Relaxed point defects in SnGe4 (I41/a)

Each is one defect in a periodic cell, named by the atoms that it adds and removes. Nearby atoms may have rearranged, and its site needn't be the most stable one. Unless it was free, the lattice is the bulk crystal's, which may come from another functional.

One interstitial Ge atom (Ge41Sn10, charge +1, atomic moments summing to 0.5 μB), loosely relaxed in r2SCAN:
51
Lattice="0 9.2511 -5.8664 9.2511 0 -5.8664 -4.6255 -4.6255 -8.7996" pbc="T T T"
Sn 4.632 4.606 -20.487
Ge 3.631 1.927 -17.478
Ge 5.583 2.746 -16.218
Sn -0.02 4.669 -16.126
Ge 1.852 1.042 -16.022
Ge 2.709 -0.856 -14.761
Sn 4.583 4.621 -14.666
Ge 0.94 2.783 -14.557
Ge 1.013 -1.848 -13.283
Ge -0.954 1.906 -13.263
Sn 4.61 0.03 -13.201
Ge 2.719 3.648 -13.088
Ge -2.721 5.598 -13.093
Ge 6.47 5.568 -13.091
Ge 1.862 -3.649 -11.848
Ge -1.911 3.658 -11.825
Ge 7.342 3.666 -11.826
Ge 1.887 5.58 -11.831
Ge 5.486 -1.933 -11.684
Sn 0.01 0.012 -11.716
Ge 3.649 1.9 -11.623
Ge 5.602 7.344 -11.629
Ge 3.6 -2.756 -10.364
Ge 5.589 2.752 -10.355
Ge 3.654 6.493 -10.385
Sn 0.002 4.604 -10.281
Ge 7.333 8.285 -10.153
Ge -1.879 -0.918 -10.138
Ge 1.899 0.97 -10.15
Ge 2.739 -0.968 -8.911
Ge -2.75 0.996 -8.886
Ge 6.535 0.983 -8.92
Ge 2.75 8.247 -8.905
Sn 4.634 4.643 -8.794
Ge -0.986 -2.692 -8.696
Ge 0.966 2.726 -8.699
Ge -1.007 6.45 -8.704
Ge 0.999 -1.931 -7.452
Sn 4.671 -0.052 -7.361
Ge -0.983 1.927 -7.433
Ge 8.284 1.959 -7.373
Ge 2.747 3.643 -7.257
Ge 0.984 7.186 -7.323
Sn 0.024 -0.01 -5.951
Ge 3.808 1.924 -5.871
Ge 1.94 5.484 -5.855
Ge -1.951 -1.025 -4.383
Ge 2.024 1.074 -4.413
Sn -0.055 4.644 -4.361
Ge 0.179 -0.102 -3.001
Ge 1.011 2.779 -2.835

One interstitial Ge atom (Ge41Sn10, charge -3, atomic moments summing to 0.5 μB), loosely relaxed in r2SCAN:
51
Lattice="0 9.2511 -5.8664 9.2511 0 -5.8664 -4.6255 -4.6255 -8.7996" pbc="T T T"
Ge 5.807 2.7 -16.297
Sn 0.049 4.565 -16.153
Ge 1.694 0.836 -16.104
Ge 2.741 -0.983 -14.828
Sn 4.774 4.58 -14.728
Ge 1.15 2.726 -14.639
Ge 0.979 -1.89 -13.342
Sn 4.706 -0.027 -13.298
Ge -0.778 2.002 -13.347
Ge 2.891 3.597 -13.147
Ge -2.631 5.555 -13.107
Ge 6.48 5.751 -13.08
Sn -3.885 0.783 -12.244
Ge 1.898 -3.654 -11.863
Sn -0.053 -0.017 -11.781
Ge -1.676 3.714 -11.798
Ge 2.043 5.505 -11.838
Ge 5.467 7.548 -11.754
Ge 5.653 -1.919 -11.692
Ge 3.696 1.799 -11.686
Ge 7.056 4.398 -11.131
Ge 3.717 -2.781 -10.406
Ge -1.992 -1.116 -10.313
Ge 1.887 0.909 -10.269
Ge 3.798 6.36 -10.341
Ge 7.257 8.304 -10.277
Ge 5.435 2.771 -10.249
Sn 0.16 4.62 -10.21
Ge 7.513 6.052 -9.345
Ge 2.718 -1.017 -8.989
Ge -2.612 0.896 -8.975
Ge 6.53 0.962 -8.981
Ge 2.837 8.116 -8.919
Sn -4.6 -4.607 -8.783
Ge -0.914 -2.768 -8.769
Ge 0.899 2.552 -8.714
Ge -0.92 6.509 -8.676
Sn 4.217 4.408 -8.543
Ge 1.063 -2.075 -7.469
Sn 4.523 0.133 -7.466
Ge 8.273 1.858 -7.468
Ge -0.99 1.731 -7.363
Ge 1.017 7.394 -7.418
Ge 2.184 3.604 -6.856
Sn 0.109 -0.18 -5.949
Ge 1.896 5.801 -5.8
Ge 3.588 1.888 -5.747
Ge -0.139 3.158 -5.466
Ge -1.829 -1.009 -4.336
Ge 1.954 0.748 -4.289
Ge 0.808 2.614 -3.108

Ge in place of one Sn atom (Ge41Sn9, charge -2), loosely relaxed in r2SCAN:
50
Lattice="0 9.2511 -5.8664 9.2511 0 -5.8664 -4.6255 -4.6255 -8.7996" pbc="T T T"
Ge 3.663 1.894 -17.471
Ge 5.626 2.728 -16.225
Sn -0.008 4.68 -16.112
Ge 1.88 0.969 -16.018
Ge 2.757 -0.962 -14.756
Sn 4.639 4.627 -14.662
Ge 0.944 2.75 -14.577
Ge -3.072 5.456 -13.399
Ge 0.988 -1.907 -13.296
Ge -0.976 1.885 -13.276
Sn 4.643 -0.011 -13.164
Ge 2.723 3.663 -13.111
Ge 6.54 5.605 -13.093
Ge -1.987 3.703 -11.949
Ge 1.922 -3.651 -11.797
Ge 7.371 3.661 -11.833
Ge 1.867 5.583 -11.824
Ge 5.648 -1.973 -11.698
Sn 0.028 -0.007 -11.729
Ge 3.654 1.907 -11.649
Ge 5.649 7.37 -11.59
Ge 3.701 -2.698 -10.36
Ge 5.59 2.747 -10.371
Ge 3.63 6.541 -10.37
Sn -0.083 4.604 -10.325
Ge 1.924 0.952 -10.159
Ge -1.843 -0.977 -10.148
Ge 7.441 8.316 -10.121
Ge 2.766 -0.97 -8.871
Ge -2.726 0.961 -8.893
Ge 6.535 0.993 -8.917
Ge 2.737 8.283 -8.876
Sn 4.606 4.643 -8.808
Ge 0.956 2.729 -8.739
Ge -0.949 6.515 -8.704
Ge -1.049 -2.754 -8.628
Ge 0.967 -1.914 -7.442
Ge -0.959 1.884 -7.424
Ge 8.304 1.874 -7.396
Ge 0.969 7.375 -7.376
Sn 4.684 -0.011 -7.316
Ge 2.728 3.641 -7.24
Ge 8.462 -0.408 -6.433
Ge 1.909 5.578 -5.957
Sn 0.01 -0.016 -5.86
Ge 3.656 1.876 -5.776
Sn 0.015 4.614 -4.372
Ge -1.9 -0.981 -4.301
Ge 1.898 0.963 -4.282
Ge 0.997 2.734 -2.803

Ge in place of one Sn atom (Ge41Sn9, charge -4), loosely relaxed in r2SCAN:
50
Lattice="0 9.2511 -5.8664 9.2511 0 -5.8664 -4.6255 -4.6255 -8.7996" pbc="T T T"
Ge 3.848 4.254 -18.599
Ge 3.633 1.961 -17.584
Ge 5.6 2.615 -16.235
Sn 0.02 4.646 -16.178
Ge 1.891 0.941 -16.106
Ge 2.743 -0.994 -14.794
Sn 4.607 4.583 -14.752
Ge 0.947 2.701 -14.627
Ge 0.956 -1.875 -13.302
Ge -0.992 1.886 -13.299
Ge -3.124 5.472 -13.25
Sn 4.624 -0.038 -13.17
Ge 2.697 3.661 -13.157
Ge 6.44 5.591 -13.147
Ge 8.191 8.678 -12.251
Ge 1.969 -3.629 -11.871
Ge -2.011 3.653 -11.914
Ge 7.329 3.652 -11.884
Ge 1.848 5.579 -11.845
Sn -0.018 0.003 -11.728
Ge 3.624 1.906 -11.682
Ge 5.633 -1.934 -11.615
Ge 5.906 7.435 -11.499
Ge 3.666 6.584 -10.492
Ge 5.558 2.749 -10.397
Sn -0.1 4.582 -10.366
Ge 3.641 -2.637 -10.325
Ge 1.894 0.97 -10.162
Ge -1.846 -1.042 -10.128
Ge -2.715 0.904 -8.877
Ge 6.482 1.026 -8.902
Sn 4.552 4.666 -8.866
Ge 2.701 8.225 -8.885
Ge 2.787 -0.891 -8.821
Ge 0.928 2.743 -8.738
Ge -0.988 6.457 -8.731
Ge -1.022 -2.832 -8.607
Ge 0.974 -1.898 -7.468
Ge 8.28 1.749 -7.358
Ge -0.965 1.852 -7.413
Ge 0.868 7.403 -7.361
Sn 4.694 -0.034 -7.252
Ge 2.708 3.648 -7.254
Ge 1.858 5.583 -5.97
Sn 0.008 -0.038 -5.841
Ge 3.634 1.888 -5.782
Sn -0.036 4.595 -4.38
Ge -1.913 -0.952 -4.26
Ge 1.891 0.951 -4.266
Ge 0.947 2.693 -2.776

Ge in place of one Sn atom (Ge41Sn9, charge -3, atomic moments summing to 0.5 μB), relaxed in r2SCAN:
50
Lattice="0 9.2511 -5.8664 9.2511 0 -5.8664 -4.6255 -4.6255 -8.7996" pbc="T T T"
Ge 3.779 4.237 -18.722
Ge 3.699 1.988 -17.585
Ge 5.638 2.624 -16.207
Sn 0.02 4.629 -16.188
Ge 1.909 0.987 -16.119
Ge 2.745 -0.96 -14.802
Sn 4.619 4.579 -14.73
Ge 0.951 2.709 -14.615
Ge 0.973 -1.867 -13.307
Ge -0.988 1.87 -13.303
Sn 4.623 -0.042 -13.159
Ge 6.477 5.59 -13.161
Ge 2.71 3.645 -13.149
Ge -3.103 5.429 -13.083
Ge 8.183 8.686 -12.342
Ge 1.993 -3.606 -11.856
Ge -1.931 3.618 -11.856
Ge 7.33 3.653 -11.887
Ge 1.883 5.573 -11.853
Sn -0.029 -0.014 -11.717
Ge 3.62 1.891 -11.665
Ge 5.619 -1.914 -11.568
Ge 5.906 7.458 -11.576
Ge 3.703 6.603 -10.496
Ge 5.553 2.76 -10.404
Ge 3.635 -2.645 -10.287
Sn -0.025 4.581 -10.336
Ge 1.88 0.955 -10.154
Ge -1.902 -1.045 -10.14
Ge -2.718 0.897 -8.857
Ge 6.452 1.036 -8.909
Sn 4.573 4.679 -8.868
Ge 2.709 8.236 -8.908
Ge 2.695 -0.933 -8.802
Ge 0.952 2.73 -8.717
Ge -0.959 6.459 -8.747
Ge -1.12 -2.869 -8.642
Ge 0.883 -1.948 -7.437
Ge 8.242 1.787 -7.374
Ge -0.96 1.855 -7.412
Ge 0.892 7.401 -7.378
Sn 4.64 -0.033 -7.275
Ge 2.731 3.651 -7.251
Ge 1.865 5.584 -5.981
Sn -0.007 -0.034 -5.838
Ge 3.646 1.894 -5.775
Sn -0.032 4.607 -4.404
Ge 1.889 0.959 -4.278
Ge -1.906 -0.937 -4.242
Ge 0.913 2.696 -2.805

One interstitial Ge atom (Ge81Sn20, charge +2), relaxed in r2SCAN:
101
Lattice="-9.2511 -9.2511 -5.8664 -13.8766 4.6255 -2.9332 9.2511 0 -11.7328" pbc="T T T"
Ge -11.972 -3.69 -19.003
Ge -11.139 -5.607 -17.71
Ge -7.34 -3.669 -17.714
Ge -5.595 -7.348 -17.497
Ge -5.578 -2.763 -16.259
Ge -3.654 -6.523 -16.243
Sn -9.233 -4.649 -16.164
Ge -11.24 -1.019 -16.127
Ge -7.262 1.012 -16.119
Ge -2.744 -8.28 -14.768
Ge -6.454 -0.995 -14.772
Ge -2.718 0.965 -14.778
Ge 0.878 -6.574 -14.661
Sn -13.875 -4.637 -14.674
Sn -4.612 -4.633 -14.667
Ge -9.238 -0.012 -14.691
Ge -8.284 -6.51 -14.555
Ge -10.235 -2.789 -14.576
Ge -0.972 -2.732 -14.572
Ge -0.999 -7.38 -13.29
Ge 0.961 -1.869 -13.327
Ge -0.964 1.889 -13.313
Ge -8.236 -1.992 -13.225
Sn -4.596 0.012 -13.183
Ge -15.764 -5.6 -13.101
Ge -6.496 -5.631 -13.111
Ge -12.006 -3.67 -13.089
Ge -2.729 -3.658 -13.106
Ge -6.49 3.663 -13.087
Ge -11.141 -5.607 -11.835
Ge -1.893 -5.594 -11.842
Ge -16.599 -3.658 -11.842
Ge 1.846 -3.637 -11.84
Ge -7.298 -3.749 -11.75
Sn -0.002 0.006 -11.736
Ge -5.578 -7.366 -11.622
Ge -12.914 -1.902 -11.638
Ge -3.64 -1.9 -11.636
Ge 5.621 -1.831 -11.639
Sn -9.243 -0.005 -11.642
Ge -5.579 1.898 -11.629
Ge -12.908 -6.522 -10.372
Ge -3.646 -6.521 -10.365
Ge -14.848 -2.751 -10.376
Ge -3.642 2.727 -10.367
Sn -18.49 -4.628 -10.276
Sn -0.021 -4.643 -10.255
Ge -5.562 -2.734 -10.342
Ge 3.62 -2.648 -10.294
Ge -7.349 -8.285 -10.167
Sn -9.268 -4.652 -10.249
Ge -11.18 -0.997 -10.151
Ge -1.889 -0.974 -10.171
Ge 1.875 1 -10.181
Ge -7.316 0.976 -10.143
Ge -15.751 -0.979 -8.917
Ge -6.505 -0.979 -8.889
Ge -11.96 0.977 -8.902
Ge -2.722 0.966 -8.904
Sn -13.873 -4.631 -8.811
Sn -4.604 -4.636 -8.791
Ge 2.685 -0.885 -8.829
Ge -8.273 -6.533 -8.696
Ge -19.47 -2.733 -8.721
Ge -10.22 -2.742 -8.696
Ge -0.97 -2.731 -8.701
Ge -8.268 2.728 -8.693
Ge -17.508 -1.936 -7.474
Ge -10.22 -7.364 -7.436
Ge -8.285 -1.894 -7.443
Ge 0.944 -1.9 -7.413
Sn -13.851 -0.03 -7.364
Ge -10.208 1.886 -7.431
Ge -0.973 1.891 -7.44
Ge -15.766 -5.606 -7.252
Sn -4.616 0.005 -7.335
Sn 4.645 -0.003 -7.314
Ge -6.517 -5.597 -7.245
Ge -11.993 -3.664 -7.245
Ge -2.721 -3.664 -7.233
Ge -11.149 -5.6 -5.981
Ge -7.358 -3.657 -5.985
Ge -11.118 3.659 -5.978
Sn -9.245 -0.005 -5.872
Sn 0.009 0.02 -5.866
Ge -14.747 1.935 -5.862
Ge -12.888 -1.895 -5.776
Ge -3.638 -1.888 -5.787
Ge -5.589 1.893 -5.768
Ge -5.609 -2.691 -4.542
Ge -12.869 2.735 -4.508
Sn -9.269 -4.609 -4.431
Ge -11.139 -0.975 -4.308
Ge -1.901 -0.947 -4.324
Ge -7.361 0.974 -4.314
Sn -4.619 -4.627 -3.049
Ge -6.519 -0.957 -3.046
Ge -2.724 0.978 -3.036
Ge -8.276 2.732 -2.845
Sn -4.643 0.026 -1.49
Sn 0.007 -0.009 -0.027
